Relaxed point defects in HgGaSbTe (R3m)

Each is one defect in a periodic cell, named by the atoms that it adds and removes. Nearby atoms may have rearranged, and its site needn't be the most stable one. Unless it was free, the lattice is the bulk crystal's, which may come from another functional.

One interstitial Sb atom (Ga12Hg12Sb13Te12, charge -3), loosely relaxed in r2SCAN+rVV10:
49
Lattice="-8.8442 2.5531 -7.4033 -2.211 -8.9358 -7.4033 -11.0552 1.2765 7.4033" pbc="T T T"
Sb -11.138 -6.431 -12.071
Ga -11.064 -3.988 -11.14
Te -4.486 -7.658 -8.734
Te -15.387 -3.871 -8.684
Te -8.897 -0.119 -8.673
Te -11.015 -3.887 -8.511
Hg -17.49 -5.355 -7.559
Hg -13.196 -5.222 -7.353
Hg -8.616 -5.103 -7.376
Hg -4.496 -5.079 -7.427
Hg -11.195 -1.242 -7.412
Sb -6.258 -2.573 -5.671
Sb -17.681 -5.206 -4.818
Sb -13.289 2.598 -4.759
Sb -4.305 -5.287 -4.676
Sb -15.559 -1.304 -4.737
Sb -11.221 -1.255 -4.659
Sb -13.274 -5.121 -4.638
Sb -8.759 -4.909 -4.64
Sb -19.958 -1.397 -4.528
Ga -6.731 1.095 -4.519
Ga -4.183 -2.677 -4.121
Ga -15.475 -6.409 -3.951
Ga -15.433 1.27 -3.977
Ga -10.954 -6.308 -3.913
Ga -6.615 -6.327 -3.903
Ga -17.694 -2.697 -3.931
Ga -13.385 -2.563 -3.888
Ga -11.15 1.289 -3.892
Ga -9.148 -2.469 -3.528
Sb -6.897 -1.207 -3.326
Te -4.451 -2.551 -1.382
Te -15.419 1.016 -1.389
Te -11.073 -6.683 -1.276
Te -17.616 -2.384 -1.342
Te -11 1.198 -1.262
Te -6.676 1.42 -1.329
Te -13.205 -2.74 -1.249
Te -9.146 -2.739 -0.873
Hg -6.618 -3.833 -0.067
Hg -13.165 -0.161 -0.076
Hg -4.535 0.081 -0.09
Hg -0.204 -0.097 0.001
Hg -8.653 -0.031 0.034
Hg -11.227 -4.351 0.216
Hg -17.62 1.312 0.548
Sb -13.086 -0.013 2.642
Sb -8.806 0.013 2.758
Ga -10.959 -1.327 3.516

One interstitial Sb atom (Ga12Hg12Sb13Te12, charge -2, atomic moments summing to 0.5 μB), loosely relaxed in r2SCAN+rVV10:
49
Lattice="-8.8442 2.5531 -7.4033 -2.211 -8.9358 -7.4033 -11.0552 1.2765 7.4033" pbc="T T T"
Sb -11.133 -6.413 -12.127
Ga -11.044 -3.991 -11.137
Te -4.524 -7.652 -8.753
Te -8.892 -7.466 -8.716
Te -15.365 -3.858 -8.687
Te -8.917 -0.097 -8.661
Te -10.993 -3.89 -8.518
Hg -17.453 -5.345 -7.577
Hg -13.18 -5.22 -7.378
Hg -4.487 -5.082 -7.437
Hg -11.207 -1.267 -7.404
Hg -8.578 -5.05 -7.33
Sb -6.253 -2.499 -5.674
Sb -17.679 -5.191 -4.844
Sb -13.282 2.568 -4.76
Sb -4.308 -5.332 -4.69
Sb -13.291 -5.132 -4.663
Sb -15.535 -1.311 -4.737
Sb -11.167 -1.289 -4.655
Sb -8.825 -4.992 -4.592
Sb -19.95 -1.384 -4.518
Ga -6.715 1.146 -4.47
Ga -4.193 -2.752 -4.083
Ga -15.497 -6.44 -3.964
Ga -15.438 1.264 -3.974
Ga -11.025 -6.352 -3.882
Ga -6.627 -6.368 -3.902
Ga -17.684 -2.685 -3.923
Ga -13.355 -2.573 -3.89
Ga -11.116 1.267 -3.906
Ga -9.088 -2.515 -3.521
Sb -6.873 -1.142 -3.286
Te -4.471 -2.552 -1.369
Te -15.413 1.034 -1.383
Te -11.057 -6.669 -1.256
Te -13.203 -2.754 -1.255
Te -17.603 -2.366 -1.332
Te -11.006 1.201 -1.277
Te -9.147 -2.716 -0.867
Hg -6.646 -3.83 -0.062
Hg -13.155 -0.18 -0.096
Hg -0.217 -0.055 -0.054
Hg -4.561 0.092 -0.084
Hg -8.664 -0.004 0.015
Hg -11.219 -4.332 0.23
Hg -17.639 1.302 0.52
Sb -13.141 -0.043 2.627
Sb -8.814 0.004 2.74
Ga -10.987 -1.309 3.522

One interstitial Hg atom (Ga12Hg13Sb12Te12, charge +2), loosely relaxed in r2SCAN+rVV10:
49
Lattice="-8.8442 2.5531 -7.4033 -2.211 -8.9358 -7.4033 -11.0552 1.2765 7.4033" pbc="T T T"
Sb -11.102 -6.374 -12.075
Ga -11.071 -3.81 -11.327
Te -4.468 -7.656 -8.672
Te -15.448 -4.119 -8.729
Te -6.596 -4.125 -8.693
Te -11.167 -3.722 -8.692
Hg -13.149 -5.277 -7.386
Hg -17.757 -5.147 -7.448
Hg -8.971 -4.947 -7.4
Hg -6.33 -1.738 -7.343
Hg -15.325 -1.854 -7.213
Hg -10.506 -1.526 -7.135
Sb -17.728 -5.104 -4.743
Sb -13.311 -5.121 -4.691
Sb -8.905 -5.088 -4.694
Sb -19.922 -1.281 -4.7
Sb -6.724 -1.283 -4.718
Sb -13.327 2.564 -4.722
Sb -4.465 -5.116 -4.648
Sb -15.502 -1.295 -4.592
Sb -11.081 -1.266 -4.522
Ga -6.653 1.284 -3.964
Ga -15.531 -6.387 -3.932
Ga -11.1 -6.392 -3.949
Ga -6.699 -6.377 -3.941
Ga -17.728 -2.57 -3.902
Ga -13.307 -2.594 -3.856
Ga -4.537 -2.546 -3.906
Ga -15.53 1.294 -3.927
Ga -11.108 1.326 -3.892
Ga -8.867 -2.576 -3.789
Te -11.014 -6.3 -1.323
Te -4.833 -2.436 -1.261
Hg -2.277 -1.634 -1.325
Te -15.577 1.222 -1.29
Te -11.016 1.161 -1.266
Te -19.562 1.271 -1.258
Te -6.869 1.439 -1.343
Te -8.556 -2.709 -1.196
Te -13.126 -2.535 -1.237
Hg -13.301 0.081 -0.051
Hg -10.847 -3.771 -0.001
Hg -8.767 -0.179 -0.027
Hg -4.728 0.356 0.003
Hg -13.098 -7.449 0.052
Hg -15.243 -3.709 0.071
Sb -13.348 -0.014 2.687
Sb -8.897 -0.002 2.669
Ga -11.089 -1.286 3.471

One interstitial Ga atom (Ga13Hg12Sb12Te12, charge +3), relaxed in r2SCAN+rVV10:
49
Lattice="-8.8442 2.5531 -7.4033 -2.211 -8.9358 -7.4033 -11.0552 1.2765 7.4033" pbc="T T T"
Sb -11.035 -6.446 -12.016
Ga -10.996 -3.88 -11.298
Te -11.048 -3.984 -8.675
Te -6.837 -3.661 -8.684
Te -9.014 0.072 -8.714
Te -4.395 -7.561 -8.611
Te -15.365 -3.595 -8.615
Hg -13.314 -5.065 -7.393
Hg -17.497 -4.881 -7.373
Hg -8.813 -5.181 -7.347
Hg -21.901 -4.936 -7.291
Hg -4.685 -4.672 -7.283
Hg -11.06 -1.582 -7.327
Sb -17.653 -5.155 -4.68
Sb -8.81 -5.183 -4.653
Sb -4.412 -5.227 -4.661
Sb -13.194 -5.149 -4.696
Sb -19.847 -1.366 -4.696
Sb -15.417 -1.324 -4.591
Sb -11.012 -1.333 -4.635
Sb -6.619 -1.32 -4.603
Sb -13.216 2.477 -4.502
Ga -15.412 -6.364 -3.937
Ga -11.02 -6.449 -3.902
Ga -4.426 -2.691 -3.905
Ga -17.632 -2.61 -3.892
Ga -13.209 -2.618 -3.874
Ga -8.819 -2.639 -3.896
Ga -6.584 1.244 -3.907
Ga -6.629 -6.437 -3.816
Ga -15.466 1.215 -3.836
Ga -11 1.194 -3.811
Ga -2.36 -1.158 -1.913
Te -10.959 -6.381 -1.279
Te -9.022 -2.448 -1.286
Te -6.62 1.261 -1.278
Te -13.37 -2.68 -1.232
Te -4.43 -2.586 -1.206
Te -11.095 1.282 -1.18
Te -15.502 1.441 -1.214
Hg -13.349 -0.063 -0.218
Hg -11.111 -3.878 0.013
Hg -8.817 0.081 0.028
Hg -17.445 0.029 0.125
Hg -7.045 -3.652 0.172
Hg -4.565 0.227 0.237
Sb -13.24 -0.076 2.657
Sb -8.784 -0.054 2.724
Ga -10.99 -1.36 3.412

Te in place of one Hg atom (Ga12Hg11Sb12Te13, charge +2), relaxed in r2SCAN+rVV10:
48
Lattice="-8.8442 2.5531 -7.4033 -2.211 -8.9358 -7.4033 -11.0552 1.2765 7.4033" pbc="T T T"
Sb -11.083 -6.387 -12.096
Ga -11.079 -3.786 -11.294
Te -11.126 -3.851 -8.66
Te -4.628 -7.234 -8.636
Te -6.798 -3.884 -8.631
Te -15.547 -3.82 -8.631
Te -8.594 -0.367 -8.628
Hg -13.324 -5.074 -7.383
Hg -15.393 -1.27 -7.386
Hg -10.979 -1.3 -7.399
Hg -17.585 -5.276 -7.335
Hg -9.006 -5.201 -7.331
Sb -13.316 -5.103 -4.663
Sb -15.489 -1.27 -4.669
Sb -11.08 -1.305 -4.681
Sb -13.314 2.567 -4.689
Sb -17.704 -5.102 -4.645
Sb -8.9 -5.13 -4.614
Sb -4.465 -5.07 -4.595
Sb -19.901 -1.294 -4.642
Sb -6.644 -1.319 -4.593
Ga -11.137 -6.42 -3.878
Ga -6.668 -6.39 -3.854
Ga -17.671 -2.546 -3.855
Ga -13.291 -2.55 -3.872
Ga -11.142 1.242 -3.918
Ga -6.618 1.247 -3.893
Ga -15.507 1.281 -3.883
Ga -15.499 -6.378 -3.846
Ga -8.888 -2.568 -3.85
Ga -4.42 -2.536 -3.768
Te -15.34 1.205 -1.254
Te -6.682 1.234 -1.263
Te -10.924 1.332 -1.287
Te -11.045 -6.408 -1.172
Te -8.85 -2.647 -1.225
Te -13.259 -2.469 -1.235
Te -4.339 -2.499 -1.156
Hg -8.807 -0.11 0.01
Hg -4.386 0.085 -0.002
Hg -11.117 -3.716 0.067
Hg -15.501 -3.385 0.14
Hg -17.306 -0.164 0.143
Hg -13.012 0.08 0.077
Sb -8.887 -0.027 2.73
Sb -13.273 -0.003 2.797
Ga -11.066 -1.299 3.566
Te -11.206 1.214 7.136

Sb in place of one Hg atom (Ga12Hg11Sb13Te12, charge +1), relaxed in r2SCAN+rVV10:
48
Lattice="-8.8442 2.5531 -7.4033 -2.211 -8.9358 -7.4033 -11.0552 1.2765 7.4033" pbc="T T T"
Sb -11.055 -6.367 -12.146
Ga -11.065 -3.819 -11.269
Te -4.639 -7.267 -8.673
Te -8.626 -0.361 -8.671
Te -6.738 -3.881 -8.622
Te -15.51 -3.83 -8.62
Te -11.102 -3.84 -8.635
Hg -17.636 -5.193 -7.376
Hg -13.271 -5.114 -7.384
Hg -15.395 -1.281 -7.373
Hg -10.979 -1.286 -7.375
Hg -8.942 -5.174 -7.345
Sb -17.716 -5.091 -4.675
Sb -13.304 -5.091 -4.665
Sb -19.911 -1.291 -4.659
Sb -15.491 -1.267 -4.655
Sb -11.064 -1.275 -4.657
Sb -13.281 2.569 -4.659
Sb -8.899 -5.124 -4.623
Sb -4.446 -5.078 -4.578
Sb -6.64 -1.29 -4.589
Ga -15.512 -6.351 -3.879
Ga -11.127 -6.409 -3.859
Ga -17.686 -2.543 -3.851
Ga -13.28 -2.536 -3.869
Ga -15.488 1.286 -3.874
Ga -11.064 1.287 -3.89
Ga -6.638 1.284 -3.875
Ga -6.666 -6.376 -3.846
Ga -8.87 -2.564 -3.847
Ga -4.417 -2.529 -3.771
Te -10.976 1.29 -1.251
Te -11.142 -6.459 -1.17
Te -8.84 -2.641 -1.218
Te -13.242 -2.501 -1.232
Te -4.346 -2.5 -1.152
Te -15.385 1.233 -1.239
Te -6.67 1.239 -1.242
Sb -0.259 -0.135 -0.317
Hg -11.08 -3.799 0.041
Hg -8.808 -0.086 0.009
Hg -4.382 0.083 0.028
Hg -15.469 -3.466 0.145
Hg -17.379 -0.148 0.135
Hg -13.102 0.048 0.071
Sb -8.868 -0.017 2.729
Sb -13.275 0.01 2.794
Ga -11.058 -1.3 3.531

Hg in place of one Sb atom (Ga12Hg13Sb11Te12, charge +3), loosely relaxed in r2SCAN+rVV10:
48
Lattice="-8.8442 2.5531 -7.4033 -2.211 -8.9358 -7.4033 -11.0552 1.2765 7.4033" pbc="T T T"
Hg -11.085 -6.392 -11.761
Ga -11.07 -3.613 -11.131
Te -4.535 -7.6 -8.557
Te -15.446 -3.853 -8.598
Te -11.037 -3.791 -8.566
Te -6.609 -3.821 -8.591
Te -8.847 -0.132 -8.577
Hg -17.543 -5.216 -7.351
Hg -8.779 -5.063 -7.365
Hg -13.224 -5.116 -7.346
Hg -15.546 -1.35 -7.338
Hg -11.16 -1.13 -7.292
Sb -17.696 -5.078 -4.651
Sb -8.894 -5.127 -4.658
Sb -19.891 -1.299 -4.657
Sb -13.292 -5.096 -4.623
Sb -4.484 -5.109 -4.632
Sb -15.498 -1.273 -4.636
Sb -11.066 -1.303 -4.6
Sb -6.673 -1.322 -4.631
Sb -13.301 2.577 -4.619
Ga -15.505 -6.359 -3.799
Ga -11.088 -6.391 -3.829
Ga -6.697 -6.37 -3.81
Ga -13.322 -2.554 -3.834
Ga -8.871 -2.602 -3.799
Ga -17.686 -2.543 -3.801
Ga -4.361 -2.514 -3.814
Ga -15.515 1.258 -3.834
Ga -11.245 1.178 -3.733
Ga -6.451 1.166 -3.737
Te -10.877 -6.326 -1.179
Te -13.249 -2.558 -1.213
Te -4.503 -2.598 -1.218
Te -8.837 -2.544 -1.185
Te -15.454 1.242 -1.211
Te -11.053 1.264 -1.162
Te -6.613 1.29 -1.179
Hg -11.048 -3.751 0.041
Hg -15.424 -3.735 0.071
Hg -4.385 -0.15 0.09
Hg -13.312 -0.065 0.081
Hg -17.59 -0.016 0.071
Hg -8.807 -0.009 0.053
Sb -13.232 0.029 2.791
Sb -8.862 -0.014 2.775
Ga -11.062 -1.312 3.585
Hg -11.005 1.299 6.599

Hg in place of one Sb atom (Ga12Hg13Sb11Te12, charge -3), relaxed in r2SCAN+rVV10:
48
Lattice="-8.8442 2.5531 -7.4033 -2.211 -8.9358 -7.4033 -11.0552 1.2765 7.4033" pbc="T T T"
Hg -11.306 -6.289 -14.29
Hg -11.023 -6.339 -11.57
Ga -11.008 -3.855 -11.324
Te -4.457 -7.602 -8.692
Te -6.679 -3.76 -8.675
Te -15.511 -3.818 -8.604
Te -11.048 -3.778 -8.621
Te -8.85 0.16 -8.629
Hg -13.222 -5.086 -7.386
Hg -8.834 -5.139 -7.433
Hg -4.487 -5.07 -7.37
Hg -17.802 -5.031 -7.425
Hg -15.409 -1.223 -7.368
Hg -10.871 -1.294 -7.314
Sb -13.281 -5.171 -4.662
Sb -17.752 -5.142 -4.694
Sb -8.778 -5.128 -4.693
Sb -6.637 -1.273 -4.66
Sb -19.899 -1.224 -4.705
Sb -4.419 -5.089 -4.636
Sb -11.085 -1.352 -4.596
Sb -15.502 -1.29 -4.639
Sb -13.199 2.462 -4.484
Ga -15.539 -6.375 -3.904
Ga -6.587 -6.429 -3.851
Ga -10.996 -6.342 -3.855
Ga -17.733 -2.577 -3.928
Ga -13.299 -2.623 -3.875
Ga -8.818 -2.588 -3.882
Ga -15.496 1.289 -3.863
Ga -4.477 -2.572 -3.812
Ga -10.875 1.206 -3.82
Ga -6.699 1.281 -3.786
Te -11.253 -6.497 -1.262
Te -13.274 -2.6 -1.225
Te -8.839 -2.558 -1.231
Te -4.349 -2.552 -1.169
Te -15.457 1.271 -1.211
Te -11.113 1.235 -1.144
Te -6.511 1.175 -1.129
Hg -10.996 -3.97 -0.035
Hg -8.828 0.049 0.031
Hg -17.729 0.102 0.008
Hg -13.255 -0.066 0.098
Hg -4.267 0.015 0.21
Sb -13.319 -0.034 2.811
Sb -8.862 0.034 2.76
Ga -11.042 -1.266 3.562

Hg in place of one Sb atom (Ga12Hg13Sb11Te12, charge +2, atomic moments summing to 0.6 μB), relaxed in r2SCAN+rVV10:
48
Lattice="-8.8442 2.5531 -7.4033 -2.211 -8.9358 -7.4033 -11.0552 1.2765 7.4033" pbc="T T T"
Hg -11.099 -6.407 -11.637
Ga -10.982 -3.701 -11.168
Te -4.551 -7.623 -8.572
Te -15.451 -3.852 -8.593
Te -11.059 -3.791 -8.578
Te -6.623 -3.831 -8.59
Te -8.876 -0.142 -8.591
Hg -13.221 -5.161 -7.366
Hg -8.818 -5.081 -7.386
Hg -17.562 -5.208 -7.342
Hg -4.385 -5.039 -7.318
Hg -15.527 -1.337 -7.332
Hg -6.566 -1.291 -7.316
Hg -11.157 -1.182 -7.248
Sb -8.855 -5.096 -4.67
Sb -19.849 -1.268 -4.652
Sb -17.639 -5.079 -4.641
Sb -13.271 -5.124 -4.639
Sb -4.448 -5.15 -4.615
Sb -15.478 -1.265 -4.627
Sb -11.087 -1.302 -4.554
Sb -6.687 -1.265 -4.613
Sb -13.325 2.562 -4.57
Ga -11.042 -6.368 -3.852
Ga -15.463 -6.391 -3.812
Ga -6.679 -6.374 -3.808
Ga -13.308 -2.582 -3.837
Ga -8.867 -2.571 -3.802
Ga -17.651 -2.537 -3.807
Ga -4.406 -2.54 -3.803
Ga -15.534 1.276 -3.832
Ga -11.134 1.255 -3.816
Ga -6.492 1.292 -3.774
Te -10.877 -6.323 -1.206
Te -13.276 -2.573 -1.21
Te -8.84 -2.554 -1.183
Te -4.495 -2.588 -1.197
Te -15.486 1.233 -1.206
Te -11.098 1.236 -1.185
Te -6.622 1.273 -1.185
Hg -11.059 -3.756 0.046
Hg -8.847 0.013 0.032
Hg -4.426 -0.114 0.138
Hg -13.295 -0.046 0.076
Sb -13.275 -0.008 2.789
Sb -8.872 0.013 2.759
Ga -11.057 -1.275 3.574
Hg -11.003 1.299 6.554

Hg in place of one Sb atom (Ga12Hg13Sb11Te12, charge -2, atomic moments summing to 0.6 μB), relaxed in r2SCAN+rVV10:
48
Lattice="-8.8442 2.5531 -7.4033 -2.211 -8.9358 -7.4033 -11.0552 1.2765 7.4033" pbc="T T T"
Hg -11.294 -6.302 -14.332
Hg -11.078 -6.391 -11.612
Ga -10.919 -3.863 -11.277
Te -4.449 -7.601 -8.693
Te -6.679 -3.771 -8.657
Te -15.513 -3.817 -8.607
Te -11.064 -3.771 -8.613
Te -8.839 0.135 -8.624
Hg -13.245 -5.1 -7.393
Hg -8.852 -5.123 -7.429
Hg -4.482 -5.066 -7.376
Hg -17.805 -5.031 -7.446
Hg -15.429 -1.233 -7.367
Hg -6.661 -1.188 -7.382
Hg -10.88 -1.263 -7.296
Sb -13.272 -5.174 -4.673
Sb -17.704 -5.11 -4.715
Sb -8.777 -5.115 -4.694
Sb -19.855 -1.227 -4.721
Sb -4.388 -5.139 -4.644
Sb -15.476 -1.284 -4.642
Sb -11.091 -1.349 -4.583
Sb -6.65 -1.246 -4.645
Sb -13.24 2.482 -4.538
Ga -15.515 -6.391 -3.896
Ga -10.989 -6.345 -3.856
Ga -17.691 -2.56 -3.903
Ga -13.295 -2.633 -3.864
Ga -8.827 -2.575 -3.859
Ga -15.509 1.286 -3.852
Ga -6.59 -6.421 -3.844
Ga -4.457 -2.581 -3.789
Ga -10.958 1.212 -3.801
Ga -6.627 1.344 -3.772
Te -11.251 -6.496 -1.268
Te -13.273 -2.603 -1.221
Te -8.843 -2.557 -1.218
Te -4.361 -2.561 -1.159
Te -15.463 1.27 -1.208
Te -11.14 1.228 -1.134
Te -6.553 1.196 -1.14
Hg -11.003 -3.974 -0.051
Hg -8.861 0.044 0.031
Hg -13.276 -0.074 0.099
Hg -4.27 0.017 0.155
Sb -13.316 -0.042 2.806
Sb -8.868 0.03 2.756
Ga -11.045 -1.268 3.572

Hg in place of one Ga atom (Ga11Hg13Sb12Te12, charge -1), relaxed in r2SCAN+rVV10:
48
Lattice="-8.8442 2.5531 -7.4033 -2.211 -8.9358 -7.4033 -11.0552 1.2765 7.4033" pbc="T T T"
Hg -11.001 -6.372 -14.72
Sb -11.134 -6.421 -12.011
Ga -11.063 -3.864 -11.235
Te -15.502 -3.831 -8.67
Te -4.399 -7.67 -8.611
Te -11.051 -3.842 -8.606
Te -6.574 -3.805 -8.65
Te -8.84 0.006 -8.612
Hg -13.288 -5.069 -7.378
Hg -8.754 -5.078 -7.416
Hg -11.02 -1.268 -7.366
Hg -17.664 -5.082 -7.33
Sb -13.388 -5.081 -4.674
Sb -8.758 -5.051 -4.716
Sb -4.396 -5.107 -4.657
Sb -15.487 -1.271 -4.695
Sb -6.621 -1.241 -4.665
Sb -17.733 -5.111 -4.617
Sb -19.928 -1.313 -4.626
Sb -11.083 -1.308 -4.646
Sb -13.31 2.549 -4.65
Hg -11.047 -6.368 -3.924
Ga -6.617 -6.359 -3.9
Ga -13.32 -2.565 -3.877
Ga -17.679 -2.546 -3.873
Ga -8.81 -2.54 -3.906
Ga -4.421 -2.546 -3.865
Ga -15.521 1.254 -3.876
Ga -15.526 -6.376 -3.843
Ga -11.122 1.242 -3.82
Ga -6.674 1.298 -3.836
Te -8.859 -2.601 -1.272
Te -4.41 -2.551 -1.231
Te -13.238 -2.549 -1.236
Te -15.451 1.294 -1.236
Te -11.038 1.272 -1.193
Te -6.637 1.265 -1.207
Te -11.049 -6.401 -1.097
Hg -15.411 -3.818 0.022
Hg -6.614 -3.829 -0.016
Hg -8.802 -0.084 0.022
Hg -17.634 0.036 0.015
Hg -13.236 0.008 0.035
Hg -4.38 0.014 0.033
Hg -11.029 -3.858 0.062
Sb -8.891 -0.106 2.726
Sb -13.27 -0.004 2.759
Ga -11.072 -1.326 3.557

Ga in place of one Te atom (Ga13Hg12Sb12Te11, charge -1), relaxed in r2SCAN+rVV10:
48
Lattice="-8.8442 2.5531 -7.4033 -2.211 -8.9358 -7.4033 -11.0552 1.2765 7.4033" pbc="T T T"
Sb -11.126 -6.415 -12.158
Ga -11.072 -3.885 -11.264
Te -4.433 -7.723 -8.609
Te -11.076 -3.941 -8.628
Te -15.481 -3.772 -8.64
Te -6.453 -3.745 -8.561
Te -8.921 -0.06 -8.621
Hg -13.317 -5.162 -7.374
Hg -8.688 -4.996 -7.433
Hg -11.066 -1.4 -7.37
Hg -17.885 -4.527 -7.306
Hg -15.415 -1.195 -7.336
Sb -13.285 -5.126 -4.654
Sb -8.85 -5.106 -4.716
Sb -4.424 -5.119 -4.663
Sb -19.924 -1.297 -4.652
Sb -6.657 -1.257 -4.66
Sb -13.316 2.544 -4.66
Sb -17.74 -5.093 -4.615
Sb -15.509 -1.286 -4.591
Sb -11.094 -1.311 -4.646
Ga -6.649 -6.373 -3.878
Ga -8.845 -2.57 -3.867
Ga -11.086 1.265 -3.874
Ga -15.509 -6.38 -3.846
Ga -11.026 -6.371 -3.82
Ga -13.288 -2.586 -3.785
Ga -4.455 -2.559 -3.85
Ga -17.732 -2.549 -3.765
Ga -15.525 1.292 -3.807
Ga -6.712 1.3 -3.848
Ga -11.217 -6.502 -1.44
Te -13.006 -2.74 -1.156
Te -8.834 -2.553 -1.23
Te -4.387 -2.534 -1.213
Te -11.168 1.223 -1.235
Te -6.701 1.327 -1.216
Te -15.522 1.585 -1.168
Hg -12.999 -7.598 -0.111
Hg -15.289 -3.891 0.015
Hg -13.373 -0.077 -0.009
Hg -8.901 0.027 0.01
Hg -17.639 0.147 0.013
Hg -4.473 0.059 0.016
Hg -10.569 -4.429 0.084
Sb -13.311 -0.011 2.731
Sb -8.881 0.003 2.729
Ga -11.078 -1.29 3.548

Ga in place of one Hg atom (Ga13Hg11Sb12Te12, charge +1), relaxed in r2SCAN+rVV10:
48
Lattice="-8.8442 2.5531 -7.4033 -2.211 -8.9358 -7.4033 -11.0552 1.2765 7.4033" pbc="T T T"
Sb -11.077 -6.384 -12.275
Ga -11.075 -3.839 -11.311
Te -11.048 -3.828 -8.665
Te -4.335 -7.689 -8.56
Te -6.662 -3.851 -8.582
Te -15.504 -3.842 -8.608
Te -8.823 0.089 -8.558
Hg -13.229 -5.089 -7.393
Hg -15.46 -1.277 -7.37
Hg -11.059 -1.268 -7.386
Hg -17.624 -5.152 -7.307
Hg -8.875 -5.126 -7.338
Sb -13.285 -5.104 -4.666
Sb -11.075 -1.294 -4.667
Sb -13.298 2.554 -4.668
Sb -17.683 -5.117 -4.59
Sb -8.896 -5.129 -4.611
Sb -4.459 -5.114 -4.631
Sb -19.91 -1.264 -4.593
Sb -15.503 -1.282 -4.647
Sb -6.664 -1.294 -4.631
Ga -13.286 -2.552 -3.86
Ga -4.43 -2.55 -3.862
Ga -15.495 1.275 -3.859
Ga -11.062 1.279 -3.937
Ga -6.663 1.277 -3.914
Ga -15.448 -6.412 -3.845
Ga -11.113 -6.405 -3.818
Ga -6.668 -6.391 -3.84
Ga -17.693 -2.553 -3.811
Ga -8.875 -2.569 -3.84
Te -10.984 1.309 -1.291
Te -6.639 1.285 -1.268
Te -8.87 -2.591 -1.205
Te -4.429 -2.553 -1.23
Te -13.256 -2.544 -1.225
Te -15.456 1.27 -1.224
Te -11.134 -6.443 -1.124
Hg -13.164 0.047 -0.022
Hg -8.799 -0.015 0.01
Hg -4.429 -0.005 0.015
Hg -15.431 -3.756 0.062
Hg -11.065 -3.795 0.09
Hg -17.591 -0.012 0.063
Sb -13.281 -0.006 2.713
Sb -8.861 -0.003 2.737
Ga -11.069 -1.236 3.563
Ga -11.056 1.279 7.234

Te in place of one Sb atom (Ga23Hg23Sb22Te24, charge +1), relaxed in r2SCAN+rVV10:
92
Lattice="0 2.5531 14.8067 13.2663 -2.5531 7.4033 11.0552 11.4889 0" pbc="T T T"
Te 11.035 11.483 2.635
Sb 4.411 0.014 2.736
Sb 6.613 3.833 2.746
Sb 8.828 7.651 2.744
Ga 8.814 2.544 3.529
Ga 11.023 6.367 3.546
Ga 4.403 2.554 3.551
Ga 6.605 6.378 3.553
Ga 13.295 10.185 3.555
Te 10.998 -1.223 6.201
Te 4.449 2.565 6.184
Te 8.854 2.574 6.17
Te 13.284 2.566 6.162
Te 6.649 6.388 6.186
Te 11.071 6.378 6.181
Te 15.489 6.395 6.179
Te 8.893 10.243 6.191
Te 17.693 10.225 6.184
Te 13.243 10.251 6.174
Hg 2.264 1.304 7.432
Hg 6.671 1.283 7.421
Hg 15.501 1.345 7.422
Hg 11.084 1.355 7.426
Hg 4.444 5.116 7.435
Hg 8.858 5.113 7.431
Hg 13.3 5.112 7.43
Hg 17.693 5.108 7.434
Hg 11.082 8.904 7.425
Hg 19.875 8.897 7.426
Hg 15.472 8.951 7.389
Sb 6.613 1.277 10.141
Sb 11.028 1.268 10.144
Sb 15.471 1.272 10.142
Sb 11.041 8.937 10.144
Sb 15.457 8.937 10.121
Sb 19.875 8.942 10.147
Sb 2.184 1.283 10.153
Sb 4.402 5.106 10.153
Sb 8.833 5.102 10.151
Sb 13.247 5.101 10.152
Sb 17.664 5.097 10.156
Ga 8.813 -0.003 10.948
Ga 6.612 3.827 10.935
Ga 17.657 7.65 10.943
Ga 8.827 7.655 10.942
Ga 13.246 7.657 10.935
Ga 11.031 11.482 10.944
Ga 15.445 11.485 10.919
Ga 13.249 0.04 10.955
Ga 2.184 3.829 10.956
Ga 11.038 3.816 10.951
Ga 15.448 3.819 10.959
Ga 22.033 7.625 10.985
Te 8.862 0.014 13.585
Te 13.292 -0.03 13.571
Te 6.673 3.848 13.578
Te 11.085 3.828 13.59
Te 15.492 3.821 13.594
Te 2.301 3.874 13.599
Te 13.291 7.649 13.576
Te 8.866 7.655 13.582
Te 17.711 7.662 13.582
Te 11.065 11.41 13.591
Te 15.503 11.49 13.566
Hg 4.517 2.527 14.822
Hg 13.294 2.529 14.811
Hg 8.878 2.566 14.831
Hg 6.658 6.39 14.832
Hg 11.089 6.382 14.819
Hg 15.511 6.375 14.826
Hg 19.936 6.391 14.801
Hg 8.795 10.19 14.828
Hg 13.349 10.182 14.825
Hg 17.717 10.204 14.827
Hg 22.119 10.244 14.829
Sb 13.242 2.538 17.544
Sb 11.03 6.38 17.54
Sb 15.454 6.38 17.549
Sb 19.891 6.379 17.531
Sb 13.233 10.203 17.545
Sb 8.818 2.547 17.552
Sb 17.668 10.209 17.55
Sb 22.097 10.216 17.556
Ga 13.233 5.09 18.322
Ga 17.671 5.106 18.341
Ga 15.451 8.93 18.346
Ga 19.882 8.926 18.327
Ga 6.604 1.266 18.355
Ga 11.024 1.271 18.36
Te 17.721 5.121 20.983
Te 19.899 8.933 20.973
Hg 13.281 0.004 21.85
